Relaxed structures from a DFT study of F on O's site next to interstitial H in SiO2 (P3221)

They can include metastable forms, forms that only their symmetry keeps from distorting, and reference structures, such as a clean host or a free molecule. Many lattices were held, and may come from another functional. Learned potentials proposed many of the starting structures, and made any amorphous part.

A supercell with the defect (1 F, 1 H, 47 O and 24 Si atoms), relaxed in r2SCAN:
73
Lattice="0 -8.5203 -5.416 0 8.5203 -5.416 9.8384 0 -5.416" pbc="T T T"
O 8.11 0.662 -13.844
O 6.113 -0.992 -13.469
O 8.678 3.147 -13.287
Si 9.836 -4.293 -12.663
Si 7.113 0.048 -12.733
Si 9.638 4.284 -12.669
O 6.249 1.206 -12.016
O 8.722 5.427 -11.993
H 6.74 -2.867 -11.927
O 9.16 -3.101 -11.843
O 7.983 -0.737 -11.616
O 3.419 -0.548 -11.45
O 5.577 3.648 -11.395
Si 7.892 -2.322 -11.259
Si 3.83 -1.973 -10.814
Si 6.188 2.275 -10.805
Si 8.685 6.55 -10.827
O 7.645 -5.977 -10.229
O 2.796 2.369 -10.199
O 7.656 2.55 -10.191
O 5.258 -1.779 -10.103
O 2.785 -2.457 -9.692
O 7.7 -2.54 -9.655
O 0.274 1.825 -9.67
O 5.256 1.723 -9.603
O 7.671 6.084 -9.65
Si 8.64 -6.474 -9.054
Si 1.325 -2.258 -9.052
Si 6.163 6.3 -9.109
Si 3.78 1.959 -8.993
Si 8.663 2.058 -9.023
Si 6.259 -2.309 -8.948
O 0.854 -3.683 -8.468
O 8.147 0.675 -8.378
O 5.648 4.916 -8.449
O 5.719 -3.693 -8.325
O 3.276 0.599 -8.296
O 3.797 -5.433 -7.879
O 1.355 -1.145 -7.886
O 3.779 3.157 -7.906
O 8.757 3.183 -7.857
O 6.356 -1.189 -7.802
Si 4.741 4.281 -7.266
Si 4.709 -4.288 -7.211
Si 2.26 -0.01 -7.196
Si 7.252 0.01 -7.211
O 3.73 -3.125 -6.667
O 1.312 1.146 -6.595
O 6.261 1.107 -6.573
O 3.865 5.445 -6.58
O 1.344 -7.539 -6.507
O 0.977 -4.997 -6.191
O 5.643 3.599 -6.113
O 0.778 3.666 -6.123
O 3.132 -0.645 -5.994
O 8.212 -0.567 -6.047
Si 3.714 -2.047 -5.464
Si 1.334 -6.349 -5.418
Si 6.185 2.247 -5.436
Si 1.274 2.286 -5.448
O 5.214 -1.821 -4.933
O 2.746 2.493 -4.817
O 0.312 6.757 -4.787
F 0.493 -1.51 -4.592
O 2.794 -2.607 -4.252
O 5.196 1.75 -4.258
O 0.28 1.828 -4.261
Si 3.726 1.983 -3.637
Si 1.387 -2.284 -3.542
O 0.685 -3.64 -3.058
O 3.18 0.605 -2.996
O 1.54 -1.314 -2.275
Si 2.384 -0.048 -1.752

A supercell with the defect (1 F, 1 H, 47 O and 24 Si atoms), relaxed in HSE06:
73
Lattice="0 -8.5203 -5.416 0 8.5203 -5.416 9.8384 0 -5.416" pbc="T T T"
O 8.12 0.669 -13.834
O 6.129 -0.987 -13.473
O 8.686 3.153 -13.296
Si 7.128 0.045 -12.73
Si 9.641 4.283 -12.669
O 6.267 1.193 -12.005
O 8.724 5.416 -11.987
H 6.73 -2.861 -11.929
O 9.15 -3.121 -11.832
O 7.997 -0.749 -11.625
O 3.436 -0.557 -11.462
O 5.585 3.634 -11.407
Si 7.888 -2.327 -11.261
Si 3.828 -1.978 -10.814
Si 6.188 2.267 -10.804
Si 8.676 6.54 -10.829
O 7.632 -5.981 -10.218
O 2.781 2.373 -10.183
O 7.644 2.55 -10.177
O 5.249 -1.786 -10.097
O 7.692 -2.537 -9.659
O 2.771 -2.446 -9.703
O 0.261 1.826 -9.684
O 7.654 6.079 -9.664
O 5.242 1.722 -9.615
Si 8.638 -6.471 -9.055
Si 1.319 -2.249 -9.053
Si 6.157 6.307 -9.108
Si 3.777 1.965 -8.992
Si 8.661 2.058 -9.023
Si 6.257 -2.305 -8.949
O 0.859 -3.666 -8.452
O 8.152 0.681 -8.368
O 5.644 4.93 -8.443
O 5.725 -3.683 -8.316
O 3.282 0.609 -8.287
O 3.806 -5.422 -7.889
O 1.356 -1.127 -7.9
O 3.788 3.163 -7.912
O 8.771 3.186 -7.868
O 6.358 -1.18 -7.812
Si 4.746 4.281 -7.266
Si 0.001 -4.293 -7.245
Si 4.718 -4.288 -7.212
Si 2.264 -0.007 -7.199
Si 7.257 0.008 -7.213
O 3.743 -3.133 -6.656
O 1.323 1.145 -6.591
O 6.272 1.099 -6.565
O 3.869 5.431 -6.565
O 1.361 -7.547 -6.495
O 0.978 -5.008 -6.201
O 8.213 -0.582 -6.057
O 5.657 3.59 -6.131
O 0.774 3.656 -6.127
O 3.128 -0.659 -6.005
Si 3.709 -2.052 -5.463
Si 1.332 -6.352 -5.418
Si 6.183 2.242 -5.44
Si 1.269 2.281 -5.449
O 5.198 -1.811 -4.918
O 2.729 2.499 -4.805
O 0.294 6.751 -4.778
F 0.485 -1.507 -4.578
O 2.781 -2.608 -4.262
O 0.266 1.82 -4.275
O 5.18 1.755 -4.276
Si 3.721 1.992 -3.639
Si 1.387 -2.279 -3.539
O 0.689 -3.629 -3.045
O 3.185 0.621 -2.989
O 1.557 -1.307 -2.281
Si 2.398 -0.046 -1.752

A supercell with the defect (1 F, 1 H, 47 O and 24 Si atoms), relaxed in PBEsol:
73
Lattice="0 -8.5203 -5.416 0 8.5203 -5.416 9.8384 0 -5.416" pbc="T T T"
O 8.112 0.64 -13.855
O 6.089 -0.995 -13.463
O 8.667 3.135 -13.269
Si 9.822 -4.291 -12.665
Si 7.098 0.054 -12.733
Si 9.635 4.284 -12.667
O 6.226 1.233 -12.043
O 8.709 5.44 -12.007
O 9.138 -3.068 -11.888
H 6.688 -2.86 -11.938
O 7.961 -0.712 -11.588
O 3.406 -0.525 -11.429
O 5.572 3.676 -11.376
Si 7.861 -2.314 -11.266
Si 3.834 -1.963 -10.813
Si 6.191 2.288 -10.808
Si 8.695 6.558 -10.825
O 7.671 -5.973 -10.244
O 2.818 2.384 -10.217
O 7.676 2.561 -10.212
O 5.277 -1.755 -10.114
O 7.711 -2.56 -9.65
O 2.811 -2.475 -9.672
O 5.277 1.716 -9.59
O 0.3 1.808 -9.646
O 7.695 6.081 -9.63
Si 8.651 -6.483 -9.05
Si 6.17 6.295 -9.11
Si 1.335 -2.272 -9.049
Si 3.787 1.954 -8.994
Si 8.666 2.047 -9.027
Si 6.26 -2.32 -8.948
O 0.856 -3.713 -8.487
O 5.658 4.894 -8.462
O 8.139 0.649 -8.402
O 5.703 -3.716 -8.347
O 3.278 0.577 -8.316
O 3.774 -5.451 -7.855
O 1.346 -1.166 -7.865
O 3.77 3.146 -7.888
O 6.348 -1.212 -7.775
O 8.743 3.162 -7.84
Si 4.742 4.283 -7.263
Si 4.694 -4.288 -7.21
Si 2.257 -0.011 -7.197
Si 7.248 0.007 -7.21
O 3.706 -3.112 -6.681
O 6.247 1.116 -6.587
O 1.299 1.158 -6.616
O 3.857 5.464 -6.598
O 1.328 -7.51 -6.533
O 0.96 -4.96 -6.155
O 5.646 3.619 -6.09
O 0.78 3.686 -6.103
O 3.135 -0.623 -5.975
O 8.22 -0.543 -6.032
Si 3.719 -2.04 -5.462
Si 1.339 -6.335 -5.416
Si 1.28 2.288 -5.448
Si 6.194 2.25 -5.431
O 5.238 -1.819 -4.955
O 2.767 2.498 -4.832
O 0.339 6.765 -4.802
F 0.505 -1.515 -4.611
O 2.819 -2.611 -4.23
O 5.219 1.741 -4.236
O 0.298 1.81 -4.248
Si 3.731 1.973 -3.635
Si 1.391 -2.288 -3.541
O 0.689 -3.659 -3.071
O 3.18 0.578 -3.015
O 1.514 -1.32 -2.257
Si 2.371 -0.044 -1.753

A supercell with the defect (1 F, 1 H, 47 O and 24 Si atoms), relaxed in RPBE:
73
Lattice="0 -8.5203 -5.416 0 8.5203 -5.416 9.8384 0 -5.416" pbc="T T T"
O 8.121 0.621 -13.863
O 6.079 -1 -13.45
O 8.653 3.125 -13.256
Si 9.818 -4.294 -12.666
Si 7.099 0.055 -12.73
Si 9.628 4.287 -12.673
O 6.218 1.242 -12.052
O 8.695 5.444 -12.01
O 9.144 -3.052 -11.9
H 6.712 -2.85 -11.922
O 7.97 -0.692 -11.569
O 3.393 -0.511 -11.421
O 5.579 3.692 -11.37
Si 7.872 -2.302 -11.258
Si 3.83 -1.956 -10.812
Si 6.199 2.294 -10.807
Si 8.696 6.562 -10.82
O 7.685 -5.97 -10.254
O 2.836 2.388 -10.235
O 7.693 2.568 -10.22
O 5.28 -1.737 -10.12
O 2.819 -2.484 -9.658
O 7.722 -2.561 -9.638
O 5.293 1.711 -9.579
O 0.319 1.803 -9.629
O 7.707 6.069 -9.613
Si 6.173 6.286 -9.103
Si 8.657 -6.49 -9.048
Si 1.333 -2.279 -9.046
Si 3.79 1.947 -8.998
Si 8.675 2.037 -9.027
Si 6.257 -2.322 -8.948
O 0.849 -3.733 -8.506
O 5.661 4.876 -8.461
O 5.7 -3.732 -8.366
O 8.148 0.623 -8.419
O 3.272 0.559 -8.335
O 3.751 3.136 -7.879
O 3.765 -5.465 -7.846
O 1.329 -1.179 -7.847
O 6.33 -1.219 -7.763
O 8.732 3.148 -7.822
Si 4.729 4.277 -7.257
Si 4.691 -4.291 -7.212
Si 2.251 -0.014 -7.199
Si 7.245 0.005 -7.214
O 3.699 -3.107 -6.691
O 6.24 1.128 -6.607
O 1.286 1.162 -6.627
O 3.839 5.469 -6.605
O 1.305 -7.497 -6.549
O 0.964 -4.94 -6.14
O 5.632 3.627 -6.068
O 0.793 3.704 -6.109
O 3.148 -0.605 -5.972
O 8.215 -0.531 -6.02
Si 3.721 -2.035 -5.464
Si 1.289 2.297 -5.454
Si 1.343 -6.328 -5.417
Si 6.197 2.249 -5.43
O 5.246 -1.818 -4.956
O 2.787 2.507 -4.848
O 0.348 6.778 -4.807
F 0.51 -1.47 -4.614
O 2.815 -2.613 -4.232
O 5.233 1.718 -4.227
O 0.318 1.81 -4.239
Si 3.735 1.963 -3.637
Si 1.38 -2.282 -3.548
O 0.667 -3.662 -3.1
O 3.169 0.561 -3.03
O 1.492 -1.33 -2.244
Si 2.354 -0.043 -1.755
